Relaxed point defects in Sn5ZrZnO13 (C2/m)

Each is one defect in a periodic cell, named by the atoms that it adds and removes. Nearby atoms may have rearranged, and its site needn't be the most stable one. Unless it was free, the lattice is the bulk crystal's, which may come from another functional.

One interstitial O atom (O79Sn30Zn6Zr6, charge -2), loosely relaxed in r2SCAN:
121
Lattice="0 9.6417 0 -12.7446 4.8209 0.1608 3.8573 4.8209 12.2535" pbc="T T T"
O -8.835 6.425 0.352
Sn -12.646 8.035 0.375
O -8.835 9.637 0.353
O -8.941 12.852 0.389
O -1.889 3.214 0.842
O -1.745 6.427 1.032
O -1.744 9.643 1.033
O -11.793 6.171 1.184
O -11.795 9.896 1.186
Zn -8.497 4.822 1.305
Zn -8.469 8.031 1.303
Zn -8.498 11.24 1.305
O -12.038 12.854 1.262
Sn -2.991 4.815 1.529
Sn -2.985 8.035 1.537
Sn -2.992 11.254 1.528
O -6.696 4.82 2.092
O -6.667 8.033 2.077
O -6.696 11.246 2.092
O -4.139 3.214 2.197
O 0.226 3.211 2.247
O -4.118 6.422 2.205
O -4.119 9.648 2.205
O -9.842 8.034 2.906
O -9.883 11.234 2.881
O -9.883 14.474 2.881
Sn -5.95 12.854 3.147
Sn -5.946 6.427 3.151
Zr -11.386 6.516 3.239
Zr -11.388 9.55 3.238
Sn -5.946 9.64 3.151
Zr -11.235 12.854 3.165
O -2.005 4.794 3.41
O -2.092 8.034 3.422
O -2.006 11.274 3.409
O 0.324 6.45 3.662
O 0.324 9.617 3.662
O -7.704 12.855 4.238
O -5.295 4.815 4.319
O -7.685 6.435 4.257
O -5.297 8.033 4.32
O -7.685 9.632 4.256
O -5.295 11.251 4.319
O 0.621 3.214 4.443
Sn -1.412 3.212 4.629
Sn -1.519 6.435 4.578
Sn -1.519 9.633 4.578
Sn -8.904 8.033 4.808
Sn -8.882 11.243 4.788
Sn -8.883 14.466 4.788
O -10.14 6.396 5.076
O -10.14 9.671 5.075
O -10.162 12.854 5.053
O -3.289 6.438 5.589
O -3.289 9.629 5.59
O -3.245 12.855 5.591
O -0.851 8.034 5.747
O -0.95 4.89 5.818
O -0.949 11.178 5.819
Sn -4.435 4.814 6.167
Sn -4.467 8.034 6.182
Sn -4.435 11.254 6.166
O -5.638 6.417 6.748
O -8.121 8.034 6.696
O -5.638 9.651 6.748
O -8.081 11.254 6.673
O -8.082 14.456 6.673
O -5.625 12.854 6.751
O 1.274 6.429 7.373
O 1.274 9.639 7.373
O 1.262 12.855 7.361
Sn -0.021 4.833 7.608
Sn -0.005 8.034 7.596
Sn -0.021 11.236 7.608
Sn -7.385 9.65 7.802
Sn -7.391 12.855 7.801
Sn -7.385 16.06 7.802
O -3.589 8.034 8.032
O -3.581 11.243 8.024
O -3.582 14.468 8.024
O -1.162 6.444 8.225
O -1.162 9.625 8.224
O -1.17 12.855 8.193
O -9.221 9.663 8.784
O -9.237 12.855 8.777
O -9.221 16.048 8.783
O -6.768 8.034 8.905
O -6.804 11.258 8.95
O -6.804 14.452 8.951
Sn -2.96 6.429 9.225
Sn -2.96 9.64 9.225
Sn -2.982 12.855 9.212
Zr 2.384 12.855 9.155
Zr 2.372 6.439 9.286
Zr 2.373 9.63 9.285
O 0.996 4.817 9.549
O 0.995 11.252 9.549
O 0.99 8.035 9.569
O -4.755 9.649 10.178
O -4.792 12.854 10.165
O -4.756 16.059 10.178
O -2.255 8.034 10.311
O -2.248 11.259 10.285
O -2.25 14.452 10.285
Sn -5.88 8.033 10.808
Sn -5.919 11.244 10.853
Sn -5.92 14.464 10.853
O 3.181 9.613 11.149
Zn -0.501 11.265 11.118
O 3.123 12.855 11.082
Zn -0.502 14.449 11.115
O 3.182 6.456 11.151
Zn -0.499 8.037 11.159
O -7.165 9.605 11.204
O -7.165 16.103 11.204
O -7.149 12.854 11.374
O -0.069 6.405 12.009
O -0.07 9.666 12.011
O -0.019 12.858 12.008
Sn -8.868 9.615 12.364
Sn -8.869 16.092 12.364

One interstitial Zn atom (O78Sn30Zn7Zr6, charge +2), relaxed in r2SCAN:
121
Lattice="0 9.6417 0 -12.7446 4.8209 0.1608 3.8573 4.8209 12.2535" pbc="T T T"
Sn -0.001 0.002 0.002
Zn -6.386 2.444 0.084
Sn -12.726 11.252 0.19
O -8.439 12.772 0.285
O -8.828 9.644 0.39
O -8.938 6.396 0.451
O -1.824 3.192 0.954
O -1.747 6.427 1.047
O -1.806 9.702 0.983
Zn -8.437 4.793 1.325
O -12.063 6.438 1.276
Zn -8.4 8.018 1.255
O -12.062 9.622 1.314
Zn -8.654 11.2 1.441
O -12.059 12.87 1.352
Sn -3.004 4.834 1.545
Sn -2.984 8.047 1.525
Sn -3.055 11.268 1.558
O -6.642 11.334 1.951
O -6.636 4.799 2.088
O -6.648 8.05 2.078
O -4.15 3.24 2.226
O -4.126 6.451 2.187
O -4.145 9.641 2.186
O -9.876 8.066 2.861
O -9.933 11.277 2.91
O -9.884 14.407 2.861
Zr -11.2 6.432 3.151
Sn -5.927 6.443 3.151
Zr -11.297 9.619 3.242
Sn -5.935 9.643 3.152
Sn -5.926 12.889 3.245
Zr -11.355 12.872 3.31
O -2.078 4.813 3.415
O -2.052 8.05 3.399
O -2.113 11.258 3.423
O 0.335 3.174 3.637
O 0.326 9.714 3.644
O 0.307 6.399 3.664
O -7.712 6.424 4.192
O -7.733 9.689 4.157
O -7.728 12.843 4.236
O -5.33 11.24 4.327
O -5.309 4.857 4.366
O -5.321 8.045 4.352
Sn -1.515 3.207 4.584
Sn -1.545 6.427 4.578
Sn -1.529 9.66 4.575
Sn -8.842 8.043 4.8
Sn -8.867 14.468 4.828
Sn -8.896 11.255 4.863
O -10.14 6.437 5.036
O -10.153 9.632 5.075
O -10.174 12.87 5.102
O -3.271 9.633 5.627
O -3.284 12.855 5.604
O -0.835 4.819 5.721
O -3.263 6.443 5.65
O -0.792 8.044 5.684
O -0.864 11.246 5.75
Sn -4.446 4.823 6.206
Sn -4.461 8.041 6.21
Sn -4.435 11.245 6.202
O -8.027 8.041 6.661
O -8.097 11.242 6.726
O -8.062 14.468 6.695
O -5.611 6.431 6.809
O -5.624 9.653 6.786
O -5.632 12.845 6.761
O 1.28 6.416 7.313
O 1.263 9.655 7.336
O 1.247 12.852 7.38
Sn 0.004 8.032 7.548
Sn -0.028 4.819 7.587
Sn -0.048 11.244 7.61
Sn -7.368 9.627 7.84
Sn -7.348 12.859 7.836
Sn -7.38 16.08 7.83
O -3.587 14.431 8.046
O -3.565 8.045 8.086
O -3.576 11.241 8.06
O -1.166 6.446 8.177
O -1.161 9.598 8.247
O -1.184 12.86 8.214
O -9.201 12.882 8.748
O -9.223 9.572 8.771
O -9.229 16.118 8.777
O -6.781 8.028 8.991
O -6.84 11.236 9.014
O -6.818 14.474 9
Zr 2.456 6.413 9.11
Sn -2.966 6.399 9.17
Zr 2.41 9.668 9.167
Sn -2.956 9.645 9.256
Sn -2.966 12.843 9.257
Zr 2.3 12.856 9.271
O 1.04 8.013 9.502
O 0.986 4.881 9.557
O 0.982 11.218 9.552
O -4.747 9.644 10.223
O -4.766 12.837 10.223
O -4.74 16.048 10.193
O -2.242 11.237 10.331
O -2.258 14.483 10.317
O -2.249 7.959 10.46
Sn -5.837 8.019 10.855
Sn -5.906 11.239 10.887
Sn -5.888 14.453 10.868
Zn -0.232 8.08 10.976
O 3.169 6.416 11.064
O 3.174 9.665 11.097
O 3.175 12.85 11.14
Zn -0.476 14.494 11.107
Zn -0.492 11.266 11.156
O -7.083 9.585 11.433
O -7.142 12.858 11.367
O -7.066 16.096 11.46
O -0.066 9.641 12.025
O 0.057 12.89 11.955
O -0.45 6.519 12.132
Sn 3.836 8.035 12.224

One interstitial Zr atom (O78Sn30Zn6Zr7, charge +4), loosely relaxed in r2SCAN:
121
Lattice="0 9.6417 0 -12.7446 4.8209 0.1608 3.8573 4.8209 12.2535" pbc="T T T"
O -8.262 12.851 0.281
Zr -6.008 3.204 0.431
O -8.895 6.397 0.441
O -8.869 9.664 0.428
O -1.922 3.208 0.87
O -1.832 6.366 0.948
O -1.833 9.693 0.946
Zn -8.408 8.03 1.249
O -12.113 6.449 1.28
O -12.11 9.609 1.283
Zn -8.569 4.824 1.418
Zn -8.58 11.24 1.409
O -12.117 12.851 1.365
Sn -2.993 8.029 1.499
Sn -3.037 4.817 1.565
Sn -3.037 11.242 1.566
O -6.583 4.65 1.979
O -6.579 11.41 1.983
O -4.325 3.209 2.108
O -6.644 8.029 2.067
O -4.163 6.424 2.151
O -4.162 9.634 2.151
O -9.877 8.032 2.843
O -9.924 11.303 2.879
O -9.925 14.396 2.881
Zr -11.246 6.441 3.162
Sn -5.93 6.443 3.153
Zr -11.254 9.617 3.171
Sn -5.93 9.617 3.151
Zr -11.399 12.851 3.315
O -2.136 4.783 3.417
O -2.058 8.03 3.366
O -2.138 11.277 3.418
Sn -5.924 12.851 3.477
O 0.328 3.205 3.624
O 0.295 6.348 3.636
O 0.297 9.714 3.635
O -7.738 6.362 4.113
O -7.737 9.699 4.116
O -7.767 12.851 4.267
O -5.291 4.884 4.369
O -5.32 8.03 4.353
O -5.29 11.176 4.369
Sn -1.495 3.208 4.607
Sn -1.545 6.411 4.565
Sn -1.544 9.65 4.564
Sn -8.83 8.03 4.773
Sn -8.931 11.239 4.874
Sn -8.932 14.462 4.875
O -10.151 6.451 5.04
O -10.152 9.61 5.042
O -10.211 12.851 5.112
O -3.256 6.445 5.647
O -0.779 8.03 5.649
O -3.255 9.615 5.647
O -3.297 12.852 5.581
O -0.867 4.824 5.743
O -0.87 11.236 5.745
Sn -4.405 4.83 6.242
Sn -4.455 8.031 6.223
Sn -4.404 11.23 6.241
O -7.986 8.03 6.619
O -8.09 11.232 6.719
O -5.632 12.85 6.71
O -8.085 14.47 6.716
O -5.598 6.417 6.807
O -5.598 9.644 6.807
O 1.278 6.398 7.299
O 1.277 9.662 7.3
O 1.229 12.85 7.404
Sn 0.024 8.03 7.506
Sn -0.048 4.822 7.612
Sn -0.049 11.237 7.612
Sn -7.362 9.616 7.829
Sn -7.318 12.851 7.835
Sn -7.363 16.086 7.829
O -3.546 8.03 8.115
O -3.564 11.263 8.077
O -3.564 14.438 8.077
O -1.144 6.474 8.24
O -1.145 9.584 8.241
O -1.187 12.851 8.234
O -9.166 12.853 8.731
O -9.219 9.531 8.764
O -9.22 16.168 8.764
O -6.763 8.03 8.984
O -6.823 11.225 9.009
O -6.82 14.477 9.008
Zr 2.495 6.384 9.066
Zr 2.491 9.676 9.071
Sn -2.952 6.402 9.226
Sn -2.953 9.658 9.225
Sn -2.952 12.851 9.298
Zr 2.264 12.852 9.295
O 1.109 8.028 9.441
O 0.985 4.9 9.578
O 0.984 11.16 9.58
O -4.73 9.648 10.219
O -4.759 12.849 10.24
O -4.733 16.055 10.212
O -2.246 11.216 10.345
O -2.244 14.485 10.345
O -2.223 8.029 10.538
Sn -5.81 8.03 10.841
Zn -0.095 8.03 10.833
Sn -5.892 11.242 10.886
Sn -5.888 14.459 10.884
O 3.169 6.403 11.046
O 3.169 9.658 11.05
Zn -0.487 11.208 11.136
O 3.168 12.849 11.146
Zn -0.484 14.492 11.134
O -7.135 12.852 11.37
O -7.044 9.576 11.481
O -7.038 16.124 11.489
O 0.036 12.85 11.937
O -0.495 6.594 12.148
O -0.494 9.465 12.148
Sn 3.819 8.03 12.181
Sn -8.883 9.637 12.409
Sn -8.881 16.063 12.413

One interstitial Sn atom (O78Sn31Zn6Zr6, charge +4), loosely relaxed in r2SCAN:
121
Lattice="0 9.6417 0 -12.7446 4.8209 0.1608 3.8573 4.8209 12.2535" pbc="T T T"
Sn -12.739 11.242 0.16
O -8.262 12.85 0.288
Sn -6.021 3.199 0.414
O -8.906 6.399 0.446
O -8.857 9.663 0.421
O -1.912 3.207 0.874
O -1.836 6.362 0.946
O -1.837 9.697 0.942
Zn -8.405 8.031 1.247
O -12.111 6.446 1.277
O -12.107 9.61 1.283
Zn -8.564 4.825 1.417
Zn -8.582 11.238 1.41
O -12.123 12.852 1.365
Sn -2.99 8.03 1.498
Sn -3.037 4.809 1.571
Sn -3.038 11.249 1.572
O -6.594 4.625 1.964
O -6.591 11.431 1.973
O -6.64 8.029 2.064
O -4.284 3.209 2.159
O -4.161 6.423 2.15
O -4.16 9.635 2.151
O -9.876 8.036 2.84
O -9.924 11.303 2.877
O -9.924 14.395 2.879
Sn -5.926 9.615 3.149
Zr -11.242 6.44 3.155
Sn -5.923 6.449 3.155
Zr -11.257 9.618 3.175
Zr -11.399 12.852 3.314
O -2.124 4.788 3.419
O -2.055 8.03 3.365
O -2.128 11.272 3.42
Sn -5.929 12.851 3.461
O 0.331 3.203 3.625
O 0.298 6.351 3.641
O 0.302 9.716 3.638
O -7.739 6.358 4.096
O -7.737 9.702 4.103
O -7.764 12.852 4.278
O -5.303 4.884 4.366
O -5.32 8.032 4.356
O -5.301 11.176 4.367
Sn -1.493 3.208 4.607
Sn -1.543 6.412 4.568
Sn -1.54 9.65 4.566
Sn -8.828 8.031 4.764
Sn -8.931 11.241 4.872
Sn -8.932 14.461 4.874
O -10.146 6.452 5.037
O -10.148 9.61 5.041
O -10.213 12.851 5.113
O -3.257 6.445 5.643
O -3.256 9.615 5.644
O -3.3 12.853 5.576
O -0.867 4.823 5.746
O -0.78 8.031 5.652
O -0.873 11.237 5.75
Sn -4.408 4.831 6.238
Sn -4.452 8.031 6.229
Sn -4.404 11.231 6.237
O -7.982 8.031 6.611
O -8.091 11.232 6.719
O -5.629 12.85 6.714
O -8.082 14.472 6.714
O -5.598 6.419 6.808
O -5.596 9.644 6.809
O 1.278 6.397 7.297
O 1.276 9.664 7.299
O 1.228 12.85 7.406
Sn 0.026 8.03 7.509
Sn -0.049 4.823 7.615
Sn -0.05 11.238 7.615
Sn -7.365 9.616 7.826
Sn -7.316 12.852 7.835
Sn -7.366 16.087 7.827
O -3.544 8.03 8.123
O -3.562 11.262 8.074
O -3.564 14.44 8.074
O -1.143 6.475 8.243
O -1.144 9.584 8.246
O -1.187 12.851 8.238
O -9.163 12.857 8.728
O -9.22 9.527 8.761
O -9.221 16.171 8.761
O -6.763 8.031 8.979
O -6.827 11.224 9.009
O -6.821 14.48 9.007
Zr 2.5 6.385 9.061
Zr 2.491 9.679 9.071
Sn -2.95 6.399 9.231
Sn -2.951 9.66 9.231
Sn -2.955 12.851 9.294
Zr 2.26 12.851 9.297
O 1.114 8.028 9.435
O 0.986 4.903 9.582
O 0.983 11.159 9.584
O -4.73 9.649 10.222
O -4.763 12.847 10.236
O -4.733 16.056 10.211
O -2.25 11.22 10.347
O -2.247 14.481 10.346
O -2.208 8.029 10.54
Sn -5.813 8.031 10.834
Zn -0.085 8.028 10.831
Sn -5.896 11.241 10.888
Sn -5.889 14.459 10.885
O 3.171 6.404 11.042
O 3.172 9.659 11.049
Zn -0.498 11.205 11.147
O 3.167 12.848 11.146
Zn -0.491 14.492 11.138
O -7.136 12.854 11.37
O -7.046 9.574 11.478
O -7.036 16.126 11.491
O 0.032 12.849 11.938
O -0.497 6.603 12.147
O -0.495 9.452 12.146
Sn 3.819 8.03 12.181
Sn -8.886 9.638 12.406

One interstitial Sn atom (O78Sn31Zn6Zr6, charge +2), loosely relaxed in r2SCAN:
121
Lattice="0 9.6417 0 -12.7446 4.8209 0.1608 3.8573 4.8209 12.2535" pbc="T T T"
Sn -12.741 4.826 0.166
Sn -12.741 11.247 0.166
Sn -6.15 3.21 0.298
O -8.91 6.413 0.448
O -8.907 9.656 0.447
O -8.659 12.856 0.375
O -1.823 3.216 0.968
O -1.786 6.399 1.015
O -1.785 9.673 1.015
O -12.066 6.45 1.279
Zn -8.415 8.034 1.273
O -12.066 9.623 1.279
O -12.058 12.857 1.344
Zn -8.583 4.841 1.433
Zn -8.59 11.229 1.432
Sn -3.008 8.036 1.516
Sn -3.028 4.82 1.556
Sn -3.026 11.252 1.555
O -6.693 4.755 2.149
O -6.675 8.035 2.115
O -6.695 11.316 2.148
O -4.243 3.214 2.178
O -4.171 6.432 2.161
O -4.172 9.64 2.161
O -9.876 8.037 2.873
O -9.924 11.29 2.929
O -9.923 14.423 2.927
Zr -11.253 6.446 3.182
Sn -5.952 6.437 3.182
Zr -11.255 9.626 3.185
Sn -5.953 9.635 3.181
Zr -11.377 12.857 3.311
O -2.135 4.804 3.426
O -2.088 8.036 3.394
O -2.136 11.268 3.426
Sn -5.946 12.857 3.406
O 0.318 3.214 3.609
O 0.287 6.368 3.612
O 0.288 9.706 3.612
O -7.737 6.4 4.235
O -7.737 9.672 4.235
O -5.284 4.863 4.387
O -5.311 8.036 4.354
O -5.285 11.208 4.387
O -7.749 12.857 4.357
Sn -1.51 3.215 4.583
Sn -1.545 6.419 4.562
Sn -1.544 9.653 4.562
Sn -8.864 8.037 4.829
Sn -8.928 11.243 4.898
Sn -8.928 14.471 4.898
O -10.184 6.45 5.071
O -10.185 9.623 5.073
O -10.22 12.857 5.124
O -0.749 8.037 5.629
O -3.269 12.858 5.62
O -0.827 4.822 5.704
O -3.25 6.446 5.652
O -3.25 9.627 5.651
O -0.829 11.25 5.705
Sn -4.412 4.831 6.231
Sn -4.462 8.037 6.207
Sn -4.412 11.242 6.231
O -8.023 8.037 6.677
O -5.627 12.858 6.734
O -5.615 6.42 6.786
O -5.615 9.653 6.786
O -8.12 11.241 6.762
O -8.121 14.474 6.762
O 1.314 6.41 7.288
O 1.314 9.663 7.289
O 1.272 12.857 7.373
Sn 0.036 8.037 7.497
Sn -0.013 4.825 7.566
Sn -0.013 11.249 7.567
Sn -7.352 9.626 7.843
Sn -7.312 12.857 7.845
Sn -7.353 16.089 7.843
O -1.148 6.452 8.119
O -3.586 8.037 8.061
O -1.147 9.621 8.122
O -3.578 11.27 8.071
O -3.579 14.446 8.071
O -1.168 12.858 8.175
O -9.195 9.552 8.796
O -9.136 12.857 8.788
O -9.196 16.163 8.795
O -6.736 8.037 8.981
O -6.773 11.235 8.996
O -6.773 14.481 8.996
Zr 2.487 6.397 9.083
Zr 2.488 9.676 9.082
Sn -2.93 6.421 9.183
Sn -2.931 9.654 9.183
Sn -2.925 12.859 9.273
Zr 2.287 12.858 9.29
O 1.102 8.036 9.41
O 1.001 4.888 9.534
O 1 11.184 9.535
O -2.097 8.038 10.243
O -4.696 9.639 10.245
O -4.696 16.077 10.244
O -2.199 11.226 10.291
O -4.723 12.857 10.253
O -2.197 14.491 10.291
Sn -5.853 8.037 10.864
Zn -0.089 8.041 10.864
Sn -5.868 11.244 10.881
Sn -5.867 14.47 10.88
O 3.146 6.415 11.067
O 3.147 9.658 11.067
Zn -0.443 11.225 11.113
Zn -0.441 14.493 11.112
O 3.16 12.857 11.151
O -7.132 12.858 11.344
O -7.101 9.62 11.403
O -7.1 16.094 11.403
O 0.071 12.858 11.928
O -0.239 6.519 12.066
O -0.241 9.556 12.067
Sn 3.837 8.036 12.194

One interstitial Sn atom (O78Sn31Zn6Zr6, charge +3, atomic moments summing to 0.9 μB), loosely relaxed in r2SCAN:
121
Lattice="0 9.6417 0 -12.7446 4.8209 0.1608 3.8573 4.8209 12.2535" pbc="T T T"
Sn -12.74 4.827 0.16
Sn -12.74 11.246 0.16
O -8.463 12.86 0.33
Sn -6.062 3.214 0.363
O -8.908 6.411 0.447
O -8.905 9.663 0.448
O -1.863 3.215 0.925
O -1.806 6.386 0.982
O -1.806 9.685 0.983
O -12.087 6.452 1.281
Zn -8.406 8.036 1.258
O -12.086 9.621 1.281
Zn -8.581 4.842 1.433
Zn -8.585 11.235 1.431
O -12.083 12.857 1.351
Sn -2.998 8.035 1.511
Sn -3.026 4.82 1.561
Sn -3.026 11.251 1.562
O -6.634 4.694 2.058
O -6.655 8.036 2.086
O -6.635 11.379 2.058
O -4.264 3.214 2.168
O -4.164 6.429 2.156
O -4.164 9.642 2.155
O -9.874 8.036 2.86
O -9.919 11.299 2.904
O -9.918 14.416 2.904
Zr -11.252 6.45 3.174
Sn -5.935 6.446 3.169
Zr -11.252 9.623 3.174
Sn -5.936 9.627 3.168
Zr -11.387 12.858 3.311
O -2.129 4.799 3.423
O -2.072 8.037 3.382
O -2.129 11.275 3.423
Sn -5.933 12.858 3.444
O 0.325 3.216 3.618
O 0.296 6.363 3.625
O 0.296 9.71 3.625
O -7.735 6.384 4.169
O -7.735 9.689 4.169
O -7.756 12.857 4.32
O -5.292 4.879 4.381
O -5.312 8.036 4.356
O -5.292 11.194 4.38
Sn -1.501 3.216 4.595
Sn -1.542 6.418 4.561
Sn -1.543 9.656 4.561
Sn -8.844 8.037 4.802
Sn -8.925 11.243 4.891
Sn -8.925 14.471 4.891
O -10.164 6.453 5.057
O -10.165 9.62 5.057
O -10.213 12.858 5.116
O -3.25 6.447 5.648
O -0.766 8.037 5.638
O -3.25 9.626 5.649
O -3.28 12.858 5.603
O -0.845 4.827 5.725
O -0.845 11.246 5.725
Sn -4.406 4.833 6.238
Sn -4.451 8.037 6.219
Sn -4.406 11.24 6.238
O -8.002 8.037 6.649
O -8.097 11.238 6.741
O -5.623 12.858 6.727
O -8.097 14.477 6.741
O -5.601 6.424 6.797
O -5.601 9.65 6.797
O 1.296 6.406 7.293
O 1.296 9.666 7.293
O 1.254 12.856 7.387
Sn 0.03 8.036 7.496
Sn -0.03 4.823 7.59
Sn -0.03 11.248 7.59
Sn -7.35 9.623 7.837
Sn -7.309 12.857 7.841
Sn -7.35 16.092 7.837
O -3.556 8.036 8.092
O -3.568 11.269 8.074
O -3.567 14.446 8.075
O -1.142 6.467 8.186
O -1.142 9.605 8.187
O -1.176 12.857 8.207
O -9.202 9.545 8.777
O -9.148 12.857 8.757
O -9.203 16.168 8.777
O -6.747 8.037 8.984
O -6.794 11.233 9.001
O -6.794 14.482 9.001
Zr 2.498 6.39 9.07
Zr 2.498 9.682 9.07
Sn -2.941 6.41 9.21
Sn -2.942 9.662 9.21
Sn -2.942 12.857 9.281
Zr 2.277 12.857 9.29
O 1.108 8.035 9.418
O 0.994 4.896 9.558
O 0.994 11.176 9.558
O -4.714 9.648 10.232
O -4.714 16.067 10.232
O -2.224 11.228 10.322
O -4.74 12.858 10.252
O -2.221 14.486 10.323
O -2.154 8.037 10.392
Zn -0.059 8.037 10.842
Sn -5.829 8.037 10.857
Sn -5.881 11.247 10.882
Sn -5.88 14.467 10.884
O 3.153 6.414 11.057
O 3.153 9.659 11.057
Zn -0.472 11.221 11.127
O 3.163 12.857 11.148
Zn -0.469 14.494 11.132
O -7.074 9.602 11.441
O -7.137 12.858 11.351
O -7.072 16.113 11.442
O 0.056 12.856 11.934
O -0.364 6.567 12.11
O -0.363 9.505 12.108
Sn 3.83 8.037 12.188

O in place of one Zn atom (O79Sn30Zn5Zr6, charge -2), loosely relaxed in r2SCAN:
120
Lattice="0 9.6417 0 -12.7446 4.8209 0.1608 3.8573 4.8209 12.2535" pbc="T T T"
Sn -0.039 3.202 0.021
O -8.858 9.653 0.412
O -8.895 6.423 0.547
O -9.501 12.741 0.754
O -1.83 3.245 0.992
O -10.355 6.378 0.99
O -1.801 6.405 1.024
O -1.866 9.599 0.965
O 0.228 1.586 1.249
O -12.206 12.855 1.237
O -12.048 9.627 1.313
Zn -8.377 11.304 1.281
Zn -8.385 8.112 1.399
Sn -3.042 8.018 1.544
Sn -2.998 11.24 1.54
Sn -3.046 4.811 1.552
O -6.549 4.807 2.13
O -6.627 8.043 2.149
O -6.663 11.229 2.142
O -4.106 3.183 2.239
O -4.116 6.424 2.235
O -4.142 9.641 2.206
Zr -10.898 12.852 2.828
O -9.759 8.113 2.939
O -9.759 11.11 2.929
Zr -11.064 6.387 2.979
O -9.704 14.461 2.974
Sn -5.947 6.387 3.186
Sn -5.911 9.636 3.228
Sn -5.94 12.871 3.181
Zr -11.283 9.643 3.312
O -2.003 4.809 3.395
O -2.062 8.03 3.398
O -2.04 11.225 3.399
O 0.434 6.516 3.527
O 0.492 9.569 3.464
O 0.411 3.142 3.589
O -5.212 4.809 4.393
O -7.634 6.427 4.37
O -5.229 8.011 4.352
O -7.649 9.624 4.359
O -5.233 11.249 4.352
O -7.623 12.827 4.374
Sn -1.429 3.184 4.529
Sn -1.403 6.439 4.506
Sn -1.319 9.619 4.465
Sn -8.855 8.016 4.874
Sn -8.845 11.229 4.875
Sn -8.848 14.446 4.856
O -10.14 6.427 5.05
O -10.124 12.814 5.01
O -10.149 9.626 5.152
O -0.681 4.815 5.639
O -3.132 9.631 5.604
O -3.135 6.406 5.651
O -0.75 8.028 5.685
O -0.737 11.219 5.676
O -3.143 12.847 5.664
Sn -4.372 4.812 6.208
Sn -4.332 8.028 6.172
Sn -4.345 11.224 6.178
O -8.033 14.455 6.737
O -5.545 6.436 6.794
O -8.051 8.023 6.758
O -5.551 9.623 6.77
O -8.047 11.222 6.755
O -5.546 12.826 6.789
O 1.26 6.423 7.323
O 1.264 9.625 7.339
O 1.259 12.837 7.326
Sn -0.025 4.81 7.569
Sn -0.038 8.025 7.579
Sn -0.032 11.229 7.574
Sn -7.304 12.842 7.824
Sn -7.298 16.063 7.85
Sn -7.289 9.617 7.854
O -3.586 8.03 8.09
O -3.599 11.221 8.092
O -1.201 12.846 8.142
O -3.614 14.457 8.108
O -1.198 6.41 8.158
O -1.192 9.631 8.189
O -9.185 9.628 8.767
O -9.184 12.86 8.764
O -9.187 16.037 8.776
O -6.74 8.018 9.027
O -6.735 11.238 8.99
O -6.701 14.445 8.971
Zr 2.402 6.419 9.136
Zr 2.401 12.839 9.142
Zr 2.376 9.626 9.184
Sn -2.973 6.423 9.275
Sn -2.986 9.626 9.29
Sn -2.969 12.839 9.26
O 0.999 4.809 9.496
O 0.993 8.015 9.505
O 0.992 11.239 9.506
O -2.217 8.02 10.321
O -2.232 11.24 10.315
O -4.748 12.813 10.296
O -2.218 14.449 10.305
O -4.758 9.607 10.378
O -4.738 16.11 10.355
Sn -5.95 11.225 10.925
Sn -5.898 14.453 10.896
Sn -5.971 8.027 11.037
O 3.108 6.443 11.053
Zn -0.44 8.025 11.115
O 3.101 9.611 11.106
Zn -0.459 11.234 11.106
O 3.08 12.829 11.066
Zn -0.437 14.452 11.107
O -7.277 9.64 11.244
O -7.202 12.863 11.298
O -7.249 16.005 11.269
O -0.032 6.418 12.002
O -0.035 9.636 11.996
O -0.066 12.836 12.003
Sn 3.796 11.216 12.241
Sn 3.751 14.466 12.217
